Relaxed surfaces of Hg2CdTe2Se (Cmc21)

Miller indices refer to the conventional cell with roughly a = 13.8 Å, b = 7.9 Å, c = 7.5 Å. A slab's termination, or an adsorbate's site, needn't be the most stable one. Unless it was free, the lattice is the bulk crystal's, which may come from another functional.

A (100) slab (4 Cd, 8 Hg, 4 Se and 8 Te atoms), relaxed in r2SCAN+rVV10:
24
Lattice="7.412 0 0 0 7.8 0 0 0 25.5465" pbc="T T F"
Te 6.535 1.461 6.957
Te 2.829 6.339 6.957
Hg 3.981 0.881 7.805
Hg 0.275 6.919 7.805
Cd 0.107 2.711 9.27
Cd 3.813 5.089 9.27
Se 2.78 2.631 9.414
Se 6.486 5.169 9.414
Te 6.465 1.321 11.529
Te 2.759 6.479 11.529
Hg 3.627 1.379 11.662
Hg 7.333 6.421 11.662
Hg 7.333 2.521 13.885
Hg 3.627 5.279 13.885
Te 2.759 2.579 14.018
Te 6.465 5.221 14.018
Se 6.486 1.269 16.132
Se 2.78 6.531 16.132
Cd 3.813 1.189 16.276
Cd 0.107 6.611 16.276
Hg 0.275 3.019 17.741
Hg 3.981 4.781 17.741
Te 2.829 2.439 18.589
Te 6.535 5.361 18.589

A (110) slab (4 Cd, 8 Hg, 4 Se and 8 Te atoms), relaxed in r2SCAN+rVV10 with the first 8 atoms held:
24
Lattice="7.412 0 0 0 7.8103 0 0 0 25.7328" pbc="T T F"
Hg 7.408 1.337 11.621
Te 2.826 1.349 11.655
Hg 3.702 6.494 11.785
Te 6.532 6.482 11.751
Te 6.532 2.67 13.948
Hg 3.702 2.694 13.975
Se 2.838 5.233 13.99
Cd 0.194 5.283 14.076
Te 6.6 6.447 6.965
Se 2.852 1.408 7.122
Hg 4.038 7.011 7.781
Cd 0.427 0.938 7.887
Cd 3.882 2.5 9.277
Hg 7.382 5.246 9.348
Se 6.545 2.626 9.416
Te 2.828 5.137 9.471
Te 2.806 1.219 16.183
Cd 3.871 6.373 16.163
Se 6.545 6.484 16.188
Hg 7.347 1.294 16.273
Hg 4.02 3.021 17.931
Hg 0.331 4.778 17.858
Te 2.895 5.417 18.629
Te 6.594 2.428 18.709
